Relaxed structures from a DFT study of the surface groups on amorphous SiO2 with 4.1 F per nm²

They can include metastable forms, forms that only their symmetry keeps from distorting, and reference structures, such as a clean host or a free molecule. Many lattices were held, and may come from another functional. Learned potentials proposed many of the starting structures, and made any amorphous part.

A slab (6 F, 6 H, 54 O and 29 Si atoms), relaxed in r2SCAN+rVV10 with the first 34 atoms held:
95
Lattice="12.0482 0 0 -0.1842 12.0409 0 0 0 20" pbc="T T F"
H 6.495 8.504 4.75
H 5.891 4.253 4.939
H 1.397 2.37 4.971
H 11.44 11.547 4.986
O 0.269 11.59 5.368
O 0.771 2.226 5.683
O 8.161 3.645 5.842
H 10.633 4.226 5.962
Si 6.606 3.958 6.186
Si 6.571 8.685 6.199
Si 0.771 0.764 6.404
O 7.192 10.182 6.494
H 2.94 4.14 6.634
Si 9.444 3.98 6.777
O 7.549 7.546 6.842
O 5.076 8.57 6.836
O 5.941 2.668 6.898
O 2.237 0.405 6.96
O 6.488 5.182 7.231
O 9.145 0.083 7.454
O 11.695 0.874 7.534
O 9.067 5.368 7.56
O 3.884 10.753 7.625
O 9.703 2.679 7.701
Si 7.654 6.183 7.718
Si 7.948 10.878 7.751
Si 3.326 0.06 8.097
Si 10.2 1.178 8.051
Si 4.285 9.267 8.062
O 8.806 9.659 8.397
O 2.967 8.441 8.585
O 6.863 11.426 8.851
O 5.329 9.28 9.312
O 2.308 11.819 9.435
Si 3.012 4.297 8.079
O 3.004 5.893 8.216
O 4.47 1.164 8.41
Si 5.358 2.517 8.412
O 4.382 3.751 8.74
O 1.803 3.588 8.895
O 7.308 6.458 9.269
Si 2.848 7.024 9.328
O 6.537 2.623 9.533
O 10.347 1.099 9.653
O 1.404 6.798 10.037
Si 9.185 9.481 9.972
O 10.665 10.024 10.241
O 11.737 3.285 10.302
O 4.129 7.033 10.336
Si 1.307 3.316 10.417
O 9.047 3.187 10.504
O 9.01 7.964 10.487
Si 7.104 11.496 10.459
Si 7.614 2.446 10.728
Si 10.459 2.371 10.661
Si 7.666 7.083 10.707
Si 4.971 8.397 10.671
O 7.96 0.87 10.806
Si 2.002 0.291 10.884
O 8.148 10.349 10.851
O 1.965 1.924 10.963
O 0.315 11.823 11.098
O 6.407 7.952 11.273
O 1.717 4.579 11.382
Si 1.18 6.117 11.499
Si 11.412 10.611 11.547
O 5.848 11.357 11.478
O 3.996 9.26 11.624
O 7.99 5.925 11.778
O 2.745 11.616 12.008
O 11.711 6.101 12.101
O 0.238 9.359 12.079
O 10.723 1.836 12.151
O 7.1 2.815 12.224
O 1.927 7.185 12.485
O 10.359 11.255 12.617
Si 3.357 10.282 12.71
Si 1.135 8.484 13.108
Si 5.899 11.385 13.122
Si 10.267 0.71 13.205
F 9.183 4.236 13.329
Si 8.537 5.676 13.263
O 8.744 1.055 13.599
Si 7.378 1.922 13.565
Si 11.3 6.496 13.641
O 2.27 9.501 13.633
F 7.128 10.527 13.602
O 6.187 0.842 13.68
O 9.703 6.711 13.683
O 4.546 10.745 13.689
O 0.057 7.821 14.133
F 7.36 5.773 14.285
F 11.151 0.851 14.497
F 11.697 5.308 14.592
F 7.304 2.875 14.804

A slab (6 F, 6 H, 54 O and 29 Si atoms), relaxed in rev-vdW-DF2 with the first 34 atoms held:
95
Lattice="12.0482 0 0 -0.1842 12.0409 0 0 0 20" pbc="T T F"
H 6.495 8.504 4.75
H 5.891 4.253 4.939
H 1.397 2.37 4.971
H 11.44 11.547 4.986
O 0.269 11.59 5.368
O 0.771 2.226 5.683
O 8.161 3.645 5.842
H 10.633 4.226 5.962
Si 6.606 3.958 6.186
Si 6.571 8.685 6.199
Si 0.771 0.764 6.404
O 7.192 10.182 6.494
H 2.94 4.14 6.634
Si 9.444 3.98 6.777
O 7.549 7.546 6.842
O 5.076 8.57 6.836
O 5.941 2.668 6.898
O 2.237 0.405 6.96
O 6.488 5.182 7.231
O 9.145 0.083 7.454
O 11.695 0.874 7.534
O 9.067 5.368 7.56
O 3.884 10.753 7.625
O 9.703 2.679 7.701
Si 7.654 6.183 7.718
Si 7.948 10.878 7.751
Si 3.326 0.06 8.097
Si 10.2 1.178 8.051
Si 4.285 9.267 8.062
O 8.806 9.659 8.397
O 2.967 8.441 8.585
O 6.863 11.426 8.851
O 5.329 9.28 9.312
O 2.308 11.819 9.435
Si 2.996 4.294 8.082
O 2.938 5.9 8.207
O 4.476 1.168 8.431
Si 5.36 2.532 8.428
O 4.385 3.781 8.762
O 1.79 3.554 8.896
O 7.296 6.445 9.283
Si 2.825 7.024 9.346
O 6.541 2.643 9.558
O 10.348 1.096 9.668
Si 9.201 9.471 9.978
O 1.378 6.827 10.087
O 10.69 10.025 10.249
O 11.738 3.303 10.335
O 4.134 7.003 10.339
Si 1.319 3.312 10.444
O 9.046 3.209 10.544
O 9.041 7.94 10.495
Si 7.104 11.489 10.475
Si 10.46 2.371 10.692
Si 7.676 7.07 10.727
Si 4.971 8.384 10.681
O 7.963 0.87 10.846
Si 7.607 2.456 10.773
Si 2.027 0.284 10.91
O 8.156 10.334 10.872
O 1.997 1.926 11.006
O 0.329 11.82 11.147
O 6.416 7.955 11.302
O 1.75 4.581 11.41
O 5.844 11.339 11.508
Si 1.181 6.116 11.554
O 3.975 9.233 11.645
Si 11.417 10.6 11.588
O 7.994 5.906 11.812
O 2.784 11.619 12.042
O 0.228 9.326 12.126
O 10.734 1.838 12.195
O 11.705 6.082 12.173
O 7.078 2.824 12.278
O 1.945 7.169 12.56
O 10.35 11.241 12.666
Si 3.368 10.265 12.755
Si 1.135 8.473 13.182
Si 5.923 11.356 13.166
Si 10.276 0.71 13.263
Si 8.507 5.699 13.329
F 9.148 4.244 13.446
Si 7.363 1.926 13.631
F 7.173 10.498 13.639
O 6.178 0.822 13.738
O 8.747 1.066 13.673
Si 11.289 6.486 13.724
O 2.266 9.512 13.704
O 4.574 10.692 13.748
O 9.684 6.741 13.752
O 0.06 7.812 14.23
F 7.298 5.835 14.333
F 11.179 0.848 14.561
F 11.659 5.278 14.687
F 7.256 2.878 14.887

A slab (6 F, 6 H, 54 O and 29 Si atoms), relaxed in PBEsol with the first 34 atoms held:
95
Lattice="12.0482 0 0 -0.1842 12.0409 0 0 0 20" pbc="T T F"
H 6.495 8.504 4.75
H 5.891 4.253 4.939
H 1.397 2.37 4.971
H 11.44 11.547 4.986
O 0.269 11.59 5.368
O 0.771 2.226 5.683
O 8.161 3.645 5.842
H 10.633 4.226 5.962
Si 6.606 3.958 6.186
Si 6.571 8.685 6.199
Si 0.771 0.764 6.404
O 7.192 10.182 6.494
H 2.94 4.14 6.634
Si 9.444 3.98 6.777
O 7.549 7.546 6.842
O 5.076 8.57 6.836
O 5.941 2.668 6.898
O 2.237 0.405 6.96
O 6.488 5.182 7.231
O 9.145 0.083 7.454
O 11.695 0.874 7.534
O 9.067 5.368 7.56
O 3.884 10.753 7.625
O 9.703 2.679 7.701
Si 7.654 6.183 7.718
Si 7.948 10.878 7.751
Si 3.326 0.06 8.097
Si 10.2 1.178 8.051
Si 4.285 9.267 8.062
O 8.806 9.659 8.397
O 2.967 8.441 8.585
O 6.863 11.426 8.851
O 5.329 9.28 9.312
O 2.308 11.819 9.435
Si 3.002 4.294 8.091
O 2.963 5.9 8.209
O 4.474 1.168 8.412
Si 5.36 2.528 8.423
O 4.388 3.773 8.762
O 1.794 3.571 8.911
O 7.306 6.438 9.282
Si 2.836 7.024 9.345
O 6.535 2.624 9.557
O 10.351 1.091 9.663
Si 9.192 9.475 9.978
O 1.39 6.811 10.076
O 11.736 3.294 10.337
O 4.133 7.011 10.346
O 10.68 10.017 10.26
Si 1.313 3.312 10.448
O 9.045 3.196 10.531
O 9.034 7.945 10.485
Si 7.103 11.484 10.472
Si 10.457 2.363 10.685
Si 7.674 7.077 10.721
Si 4.97 8.389 10.675
O 7.967 0.861 10.839
Si 7.61 2.442 10.761
Si 2.015 0.282 10.903
O 8.148 10.33 10.875
O 1.981 1.921 11.001
O 0.322 11.811 11.133
O 6.412 7.953 11.289
O 1.74 4.575 11.418
Si 1.193 6.116 11.548
O 5.842 11.341 11.5
O 3.989 9.24 11.647
Si 11.413 10.597 11.589
O 8 5.932 11.819
O 2.769 11.615 12.031
O 0.224 9.331 12.132
O 10.726 1.832 12.186
O 11.72 6.088 12.166
O 7.086 2.821 12.261
O 1.957 7.176 12.541
Si 3.367 10.271 12.743
O 10.354 11.241 12.667
Si 1.144 8.471 13.167
Si 5.91 11.37 13.153
Si 10.27 0.707 13.253
Si 8.523 5.725 13.329
F 9.137 4.265 13.445
Si 7.366 1.923 13.61
F 7.147 10.51 13.641
O 6.171 0.834 13.722
O 8.741 1.057 13.661
Si 11.311 6.489 13.713
O 9.71 6.753 13.742
O 2.275 9.508 13.69
O 4.558 10.719 13.74
O 0.085 7.808 14.225
F 7.329 5.882 14.34
F 11.159 0.853 14.552
F 11.673 5.287 14.676
F 7.262 2.875 14.861
